Relaxed structures from a DFT study of COS adsorbed on Ru(0001), with a full layer of H in fcc hollows

They can include metastable forms and reference structures, such as a clean host or a free molecule. Learned potentials proposed many of the starting structures, and made any amorphous part.

A slab (CH16ORu64S), relaxed in r2SCAN+rVV10 with the first 32 atoms held:
83
Lattice="10.788 0 0 -5.394 9.3427 0 0 0 24" pbc="T T F"
Ru 0 1.557 5
Ru 2.697 1.557 5
Ru 5.394 1.557 5
Ru 8.091 1.557 5
Ru -1.349 3.893 5
Ru 1.349 3.893 5
Ru 4.045 3.893 5
Ru 6.743 3.893 5
Ru -2.697 6.229 5
Ru 0 6.229 5
Ru 2.697 6.229 5
Ru 5.394 6.229 5
Ru -4.045 8.564 5
Ru -1.349 8.564 5
Ru 1.349 8.564 5
Ru 4.045 8.564 5
Ru 1.349 0.779 7.126
Ru 4.045 0.779 7.126
Ru 6.743 0.779 7.126
Ru 9.44 0.779 7.126
Ru 0 3.114 7.126
Ru 2.697 3.114 7.126
Ru 5.394 3.114 7.126
Ru 8.091 3.114 7.126
Ru -1.349 5.45 7.126
Ru 1.349 5.45 7.126
Ru 4.045 5.45 7.126
Ru 6.743 5.45 7.126
Ru -2.697 7.786 7.126
Ru 0 7.786 7.126
Ru 2.697 7.786 7.126
Ru 5.394 7.786 7.126
Ru 0.009 1.554 9.242
Ru 2.7 1.55 9.234
Ru 5.396 1.555 9.233
Ru 8.101 1.558 9.231
Ru -1.345 3.893 9.239
Ru 1.35 3.891 9.234
Ru 6.748 3.891 9.222
Ru -2.689 6.228 9.229
Ru 0.002 6.221 9.228
Ru 2.702 6.226 9.232
Ru 5.398 6.228 9.224
Ru -4.042 8.558 9.232
Ru -1.347 8.565 9.23
Ru 1.35 8.56 9.23
Ru 4.056 8.565 9.229
Ru 4.044 3.889 9.25
Ru 4.074 0.766 11.326
Ru 6.746 0.783 11.329
Ru 9.412 0.753 11.329
Ru 2.715 3.126 11.334
Ru 5.416 3.108 11.338
Ru 8.078 3.117 11.33
Ru 6.747 5.445 11.326
Ru -1.346 5.463 11.336
Ru 1.356 5.473 11.33
Ru 4.054 5.464 11.339
Ru -2.679 7.767 11.332
Ru 0.004 7.785 11.334
Ru 2.71 7.778 11.333
Ru 5.393 7.767 11.331
Ru 1.348 0.807 11.409
Ru 0.041 3.094 11.399
H 9.397 2.352 12.315
H -2.68 9.308 12.343
H 5.393 9.302 12.342
H 4.11 2.324 12.354
H 6.754 2.333 12.385
H -2.686 4.664 12.37
H -0.017 4.694 12.35
H 2.725 4.743 12.359
H 5.396 4.663 12.368
H -4.036 7.008 12.368
H -1.343 7.005 12.385
H 1.357 7.008 12.372
H 4.06 7.003 12.388
H 0.011 9.334 12.374
H 2.699 9.335 12.378
S 1.335 2.252 13.23
H 10.05 1.192 14.091
C -0.103 2.035 14.43
O -0.242 2.713 15.384

A slab (CH16ORu64S), relaxed in r2SCAN+rVV10 with the first 32 atoms held:
83
Lattice="10.788 0 0 -5.394 9.3427 0 0 0 24" pbc="T T F"
Ru 0 1.557 5
Ru 2.697 1.557 5
Ru 5.394 1.557 5
Ru 8.091 1.557 5
Ru -1.349 3.893 5
Ru 1.349 3.893 5
Ru 4.045 3.893 5
Ru 6.743 3.893 5
Ru -2.697 6.229 5
Ru 0 6.229 5
Ru 2.697 6.229 5
Ru 5.394 6.229 5
Ru -4.045 8.564 5
Ru -1.349 8.564 5
Ru 1.349 8.564 5
Ru 4.045 8.564 5
Ru 1.349 0.779 7.126
Ru 4.045 0.779 7.126
Ru 6.743 0.779 7.126
Ru 9.44 0.779 7.126
Ru 0 3.114 7.126
Ru 2.697 3.114 7.126
Ru 5.394 3.114 7.126
Ru 8.091 3.114 7.126
Ru -1.349 5.45 7.126
Ru 1.349 5.45 7.126
Ru 4.045 5.45 7.126
Ru 6.743 5.45 7.126
Ru -2.697 7.786 7.126
Ru 0 7.786 7.126
Ru 2.697 7.786 7.126
Ru 5.394 7.786 7.126
Ru 0.007 1.558 9.243
Ru 2.701 1.55 9.234
Ru 5.398 1.555 9.231
Ru 8.101 1.558 9.23
Ru -1.349 3.895 9.232
Ru 1.349 3.891 9.234
Ru 6.75 3.891 9.222
Ru -2.689 6.228 9.229
Ru 0.003 6.219 9.229
Ru 2.702 6.226 9.233
Ru 5.397 6.227 9.223
Ru -4.041 8.561 9.239
Ru -1.346 8.565 9.229
Ru 1.35 8.56 9.23
Ru 4.056 8.566 9.231
Ru 4.044 3.89 9.251
Ru 4.07 0.765 11.326
Ru 6.749 0.781 11.33
Ru 9.41 0.755 11.329
Ru 2.723 3.115 11.332
Ru 5.415 3.107 11.337
Ru 8.082 3.115 11.331
Ru 6.747 5.445 11.326
Ru -1.347 5.463 11.334
Ru 1.359 5.474 11.33
Ru 4.056 5.464 11.339
Ru -2.678 7.768 11.335
Ru 0.007 7.782 11.333
Ru 2.71 7.776 11.333
Ru 5.395 7.762 11.328
Ru 1.357 0.811 11.4
Ru 0.035 3.088 11.41
H 9.41 2.353 12.338
H -0.016 4.694 12.344
H 5.388 9.291 12.318
H 4.129 2.315 12.359
H 6.755 2.333 12.381
H -2.688 4.664 12.37
H 2.721 4.721 12.354
H 5.398 4.663 12.368
H -4.034 7.008 12.369
H -1.341 7.002 12.383
H 1.358 7.008 12.376
H 4.06 7.004 12.39
H -2.678 9.307 12.352
H 0.01 9.335 12.37
H 2.698 9.335 12.379
S 1.272 2.341 13.232
H 10.057 1.14 14.086
C 0.313 1.258 14.442
O 0.803 0.812 15.417

A slab (CH16ORu64S), relaxed in r2SCAN+rVV10 with the first 32 atoms held:
83
Lattice="10.788 0 0 -5.394 9.3427 0 0 0 24" pbc="T T F"
Ru 0 1.557 5
Ru 2.697 1.557 5
Ru 5.394 1.557 5
Ru 8.091 1.557 5
Ru -1.349 3.893 5
Ru 1.349 3.893 5
Ru 4.045 3.893 5
Ru 6.743 3.893 5
Ru -2.697 6.229 5
Ru 0 6.229 5
Ru 2.697 6.229 5
Ru 5.394 6.229 5
Ru -4.045 8.564 5
Ru -1.349 8.564 5
Ru 1.349 8.564 5
Ru 4.045 8.564 5
Ru 1.349 0.779 7.126
Ru 4.045 0.779 7.126
Ru 6.743 0.779 7.126
Ru 9.44 0.779 7.126
Ru 0 3.114 7.126
Ru 2.697 3.114 7.126
Ru 5.394 3.114 7.126
Ru 8.091 3.114 7.126
Ru -1.349 5.45 7.126
Ru 1.349 5.45 7.126
Ru 4.045 5.45 7.126
Ru 6.743 5.45 7.126
Ru -2.697 7.786 7.126
Ru 0 7.786 7.126
Ru 2.697 7.786 7.126
Ru 5.394 7.786 7.126
Ru 0.006 1.549 9.233
Ru 2.7 1.558 9.242
Ru 5.394 1.557 9.231
Ru 8.097 1.556 9.231
Ru -1.342 3.889 9.25
Ru 1.358 3.892 9.233
Ru 4.05 3.896 9.233
Ru 6.744 3.889 9.222
Ru -2.693 6.228 9.222
Ru 0.004 6.223 9.232
Ru 2.703 6.22 9.229
Ru 5.393 6.229 9.231
Ru -4.046 8.562 9.24
Ru -1.349 8.565 9.232
Ru 1.354 8.562 9.228
Ru 4.054 8.563 9.229
Ru 4.082 0.759 11.324
Ru 6.745 0.779 11.331
Ru 9.424 0.764 11.329
Ru -0.011 3.113 11.328
Ru 5.417 3.114 11.328
Ru 8.083 3.113 11.34
Ru 6.748 5.447 11.324
Ru -1.352 5.457 11.34
Ru 1.351 5.472 11.329
Ru 4.055 5.465 11.337
Ru -2.686 7.761 11.327
Ru 0.001 7.78 11.33
Ru 2.704 7.78 11.333
Ru 5.384 7.771 11.339
Ru 1.349 0.812 11.401
Ru 2.674 3.092 11.411
H 4.086 2.353 12.337
H 2.716 4.695 12.349
H -2.686 9.287 12.316
H 6.748 2.331 12.382
H 9.372 2.313 12.354
H -2.687 4.666 12.375
H -0.012 4.724 12.352
H 5.397 4.663 12.367
H -4.038 7.01 12.368
H -1.341 7.005 12.385
H 1.355 7.007 12.372
H 4.053 7 12.39
H 0.015 9.334 12.379
H 2.701 9.337 12.369
H 5.383 9.312 12.356
S 1.444 2.337 13.241
H 3.443 1.122 14.087
C 2.402 1.251 14.444
O 1.913 0.808 15.422

A slab (CH16ORu64S), relaxed in rev-vdW-DF2 with the first 32 atoms held:
83
Lattice="10.8452 0 0 -5.4226 9.3922 0 0 0 24.1272" pbc="T T F"
Ru 0 1.565 5.027
Ru 2.711 1.565 5.027
Ru 5.423 1.565 5.027
Ru 8.134 1.565 5.027
Ru -1.356 3.914 5.027
Ru 1.356 3.914 5.027
Ru 4.066 3.914 5.027
Ru 6.779 3.914 5.027
Ru -2.711 6.262 5.027
Ru 0 6.262 5.027
Ru 2.711 6.262 5.027
Ru 5.423 6.262 5.027
Ru -4.066 8.609 5.027
Ru -1.356 8.609 5.027
Ru 1.356 8.609 5.027
Ru 4.066 8.609 5.027
Ru 1.356 0.783 7.164
Ru 4.066 0.783 7.164
Ru 6.779 0.783 7.164
Ru 9.49 0.783 7.164
Ru 0 3.131 7.164
Ru 2.711 3.131 7.164
Ru 5.423 3.131 7.164
Ru 8.134 3.131 7.164
Ru -1.356 5.479 7.164
Ru 1.356 5.479 7.164
Ru 4.066 5.479 7.164
Ru 6.779 5.479 7.164
Ru -2.711 7.827 7.164
Ru 0 7.827 7.164
Ru 2.711 7.827 7.164
Ru 5.423 7.827 7.164
Ru -0.015 1.552 9.272
Ru 2.735 1.552 9.274
Ru 5.417 1.562 9.285
Ru 8.149 1.565 9.284
Ru -1.361 3.914 9.283
Ru 1.36 3.928 9.275
Ru 4.077 3.915 9.284
Ru 6.783 3.903 9.282
Ru -2.707 6.261 9.267
Ru 0.009 6.252 9.282
Ru 2.711 6.251 9.284
Ru 5.424 6.262 9.27
Ru -4.065 8.599 9.269
Ru -1.356 8.615 9.283
Ru 1.36 8.609 9.272
Ru 4.077 8.615 9.283
H 1.358 2.321 10.519
Ru 4.108 0.769 11.396
Ru 6.783 0.783 11.388
Ru 9.453 0.766 11.401
Ru 5.434 3.127 11.391
Ru 8.136 3.123 11.396
Ru -1.365 5.492 11.382
Ru 1.361 5.533 11.402
Ru 4.087 5.493 11.387
Ru 6.781 5.479 11.381
Ru -2.701 7.792 11.38
Ru 0.004 7.828 11.383
Ru 2.72 7.829 11.388
Ru 5.419 7.791 11.387
Ru 0.013 3.148 11.533
Ru 2.713 3.151 11.535
Ru 1.363 0.728 11.56
H 6.784 2.346 12.44
H -2.707 4.693 12.431
H 5.431 4.691 12.435
H -0.073 4.784 12.428
H 2.784 4.787 12.429
H -4.059 7.038 12.445
H -1.353 7.046 12.438
H 4.081 7.042 12.446
H -2.648 9.323 12.405
H 5.363 9.33 12.404
H 0.017 9.386 12.446
H 4.086 2.342 12.457
H 9.477 2.344 12.458
H 1.362 7.057 12.454
H 2.707 9.388 12.452
S 1.359 2.995 13.504
C 1.368 1.142 13.569
O 1.376 0.501 14.573

A slab (CH16ORu64S), relaxed in vdW-DF2 with the first 32 atoms held:
83
Lattice="11.1785 0 0 -5.5893 9.6809 0 0 0 24.8688" pbc="T T F"
Ru 0 1.613 5.181
Ru 2.795 1.613 5.181
Ru 5.589 1.613 5.181
Ru 8.384 1.613 5.181
Ru -1.398 4.034 5.181
Ru 1.398 4.034 5.181
Ru 4.191 4.034 5.181
Ru 6.987 4.034 5.181
Ru -2.795 6.455 5.181
Ru 0 6.455 5.181
Ru 2.795 6.455 5.181
Ru 5.589 6.455 5.181
Ru -4.191 8.874 5.181
Ru -1.398 8.874 5.181
Ru 1.398 8.874 5.181
Ru 4.191 8.874 5.181
Ru 1.398 0.807 7.384
Ru 4.191 0.807 7.384
Ru 6.987 0.807 7.384
Ru 9.782 0.807 7.384
Ru 0 3.227 7.384
Ru 2.795 3.227 7.384
Ru 5.589 3.227 7.384
Ru 8.384 3.227 7.384
Ru -1.398 5.647 7.384
Ru 1.398 5.647 7.384
Ru 4.191 5.647 7.384
Ru 6.987 5.647 7.384
Ru -2.795 8.068 7.384
Ru 0 8.068 7.384
Ru 2.795 8.068 7.384
Ru 5.589 8.068 7.384
Ru -2.789 6.453 9.55
Ru -4.189 8.862 9.549
Ru -0.011 1.6 9.554
Ru 2.817 1.6 9.555
Ru 5.582 1.61 9.571
Ru 8.402 1.614 9.569
Ru -1.4 4.032 9.57
Ru 1.402 4.045 9.56
Ru 4.201 4.034 9.57
Ru 6.991 4.022 9.565
Ru 0.01 6.444 9.565
Ru 2.794 6.444 9.569
Ru 5.591 6.454 9.552
Ru -1.398 8.882 9.568
Ru 1.402 8.874 9.555
Ru 4.203 8.881 9.569
H 1.39 2.373 10.95
Ru 4.24 0.796 11.743
Ru 6.992 0.809 11.738
Ru 9.737 0.793 11.748
Ru 5.602 3.223 11.741
Ru 8.383 3.219 11.744
Ru 6.989 5.65 11.729
Ru -1.41 5.667 11.728
Ru 1.401 5.713 11.743
Ru 4.217 5.665 11.733
Ru -2.785 8.024 11.727
Ru 5.587 8.024 11.733
Ru 0.004 8.07 11.732
Ru 2.804 8.073 11.737
Ru 0.02 3.251 11.909
Ru 2.79 3.252 11.909
Ru 1.405 0.742 11.95
H -0.08 4.927 12.746
H 2.866 4.935 12.744
H -2.726 9.603 12.723
H 5.522 9.61 12.719
H 4.209 2.427 12.784
H 6.989 2.418 12.77
H 9.768 2.43 12.784
H 5.6 4.837 12.761
H 8.382 4.839 12.753
H -4.186 7.25 12.775
H -1.393 7.269 12.767
H 1.402 7.277 12.783
H 4.2 7.263 12.773
H 0.016 9.676 12.774
H 2.788 9.678 12.783
C 1.403 1.18 13.997
S 1.404 3.07 13.959
O 1.402 0.531 14.995

A slab (CH16ORu64S), relaxed in rev-vdW-DF2 with the first 32 atoms held:
83
Lattice="10.8452 0 0 -5.4226 9.3922 0 0 0 24.1272" pbc="T T F"
Ru 0 1.565 5.027
Ru 2.711 1.565 5.027
Ru 5.423 1.565 5.027
Ru 8.134 1.565 5.027
Ru -1.356 3.914 5.027
Ru 1.356 3.914 5.027
Ru 4.066 3.914 5.027
Ru 6.779 3.914 5.027
Ru -2.711 6.262 5.027
Ru 0 6.262 5.027
Ru 2.711 6.262 5.027
Ru 5.423 6.262 5.027
Ru -4.066 8.609 5.027
Ru -1.356 8.609 5.027
Ru 1.356 8.609 5.027
Ru 4.066 8.609 5.027
Ru 1.356 0.783 7.164
Ru 4.066 0.783 7.164
Ru 6.779 0.783 7.164
Ru 9.49 0.783 7.164
Ru 0 3.131 7.164
Ru 2.711 3.131 7.164
Ru 5.423 3.131 7.164
Ru 8.134 3.131 7.164
Ru -1.356 5.479 7.164
Ru 1.356 5.479 7.164
Ru 4.066 5.479 7.164
Ru 6.779 5.479 7.164
Ru -2.711 7.827 7.164
Ru 0 7.827 7.164
Ru 2.711 7.827 7.164
Ru 5.423 7.827 7.164
Ru 0.006 1.557 9.281
Ru 2.714 1.566 9.291
Ru 5.423 1.565 9.279
Ru 8.14 1.564 9.279
Ru -1.348 3.91 9.296
Ru 1.365 3.912 9.281
Ru 4.072 3.916 9.283
Ru 6.78 3.91 9.271
Ru -2.707 6.261 9.271
Ru 0.004 6.257 9.28
Ru 2.717 6.254 9.277
Ru 5.422 6.262 9.28
Ru -4.066 8.608 9.289
Ru -1.356 8.61 9.28
Ru 1.361 8.607 9.277
Ru 4.076 8.608 9.277
Ru 4.103 0.764 11.383
Ru 6.781 0.783 11.39
Ru 9.475 0.769 11.387
Ru -0.011 3.132 11.385
Ru 5.445 3.131 11.387
Ru 8.127 3.13 11.398
Ru -1.359 5.486 11.398
Ru 1.358 5.499 11.387
Ru 4.075 5.493 11.396
Ru 6.783 5.476 11.384
Ru -2.7 7.804 11.386
Ru 0.001 7.822 11.389
Ru 2.718 7.822 11.392
Ru 5.413 7.814 11.398
Ru 1.356 0.816 11.46
Ru 2.687 3.109 11.465
H 6.785 2.344 12.449
H 9.427 2.327 12.423
H 4.108 2.364 12.404
H -2.703 4.692 12.442
H -0.011 4.745 12.422
H 2.729 4.721 12.419
H 5.424 4.688 12.435
H -4.06 7.048 12.436
H 1.361 7.044 12.439
H -2.699 9.339 12.388
H 0.016 9.383 12.446
H 2.714 9.388 12.437
H 5.409 9.362 12.426
H -1.347 7.041 12.451
H 4.073 7.039 12.456
S 1.452 2.343 13.309
H 3.502 1.143 14.12
C 2.474 1.298 14.528
O 2.03 0.904 15.555

A slab (CH16ORu64S), relaxed in vdW-DF2 with the first 32 atoms held:
83
Lattice="11.1785 0 0 -5.5893 9.6809 0 0 0 24.8688" pbc="T T F"
Ru 0 1.613 5.181
Ru 2.795 1.613 5.181
Ru 5.589 1.613 5.181
Ru 8.384 1.613 5.181
Ru -1.398 4.034 5.181
Ru 1.398 4.034 5.181
Ru 4.191 4.034 5.181
Ru 6.987 4.034 5.181
Ru -2.795 6.455 5.181
Ru 0 6.455 5.181
Ru 2.795 6.455 5.181
Ru 5.589 6.455 5.181
Ru -4.191 8.874 5.181
Ru -1.398 8.874 5.181
Ru 1.398 8.874 5.181
Ru 4.191 8.874 5.181
Ru 1.398 0.807 7.384
Ru 4.191 0.807 7.384
Ru 6.987 0.807 7.384
Ru 9.782 0.807 7.384
Ru 0 3.227 7.384
Ru 2.795 3.227 7.384
Ru 5.589 3.227 7.384
Ru 8.384 3.227 7.384
Ru -1.398 5.647 7.384
Ru 1.398 5.647 7.384
Ru 4.191 5.647 7.384
Ru 6.987 5.647 7.384
Ru -2.795 8.068 7.384
Ru 0 8.068 7.384
Ru 2.795 8.068 7.384
Ru 5.589 8.068 7.384
Ru 0.008 1.602 9.563
Ru 2.795 1.616 9.581
Ru 5.591 1.613 9.563
Ru 8.389 1.611 9.564
Ru -1.39 4.03 9.582
Ru 1.412 4.032 9.563
Ru 4.193 4.035 9.575
Ru 6.989 4.03 9.553
Ru 2.801 6.446 9.562
Ru -2.79 6.454 9.553
Ru 0.005 6.451 9.564
Ru 5.588 6.455 9.565
Ru -4.193 8.875 9.58
Ru -1.396 8.873 9.563
Ru 1.403 8.871 9.562
Ru 4.201 8.872 9.562
Ru 4.235 0.782 11.722
Ru 6.99 0.808 11.742
Ru 9.771 0.797 11.734
Ru -0.016 3.234 11.704
Ru 5.619 3.228 11.735
Ru 8.372 3.227 11.748
Ru 6.992 5.644 11.733
Ru -1.405 5.657 11.748
Ru 1.399 5.661 11.734
Ru 4.2 5.667 11.748
Ru -2.78 8.039 11.735
Ru 5.575 8.049 11.749
Ru 0.001 8.062 11.742
Ru 2.802 8.062 11.744
Ru 1.398 0.857 11.832
Ru 2.754 3.196 11.841
H 4.235 2.448 12.712
H 9.732 2.409 12.743
H -0.015 4.881 12.743
H 2.814 4.86 12.745
H -2.792 9.626 12.704
H 5.58 9.65 12.748
H 6.994 2.413 12.784
H -2.79 4.838 12.771
H 5.588 4.834 12.761
H -4.188 7.266 12.762
H -1.387 7.258 12.786
H 1.399 7.261 12.764
H 4.189 7.261 12.793
H 0.015 9.671 12.777
H 2.795 9.679 12.762
S 1.559 2.353 13.811
H 3.708 1.224 14.579
C 2.728 1.457 15.032
O 2.385 1.208 16.146
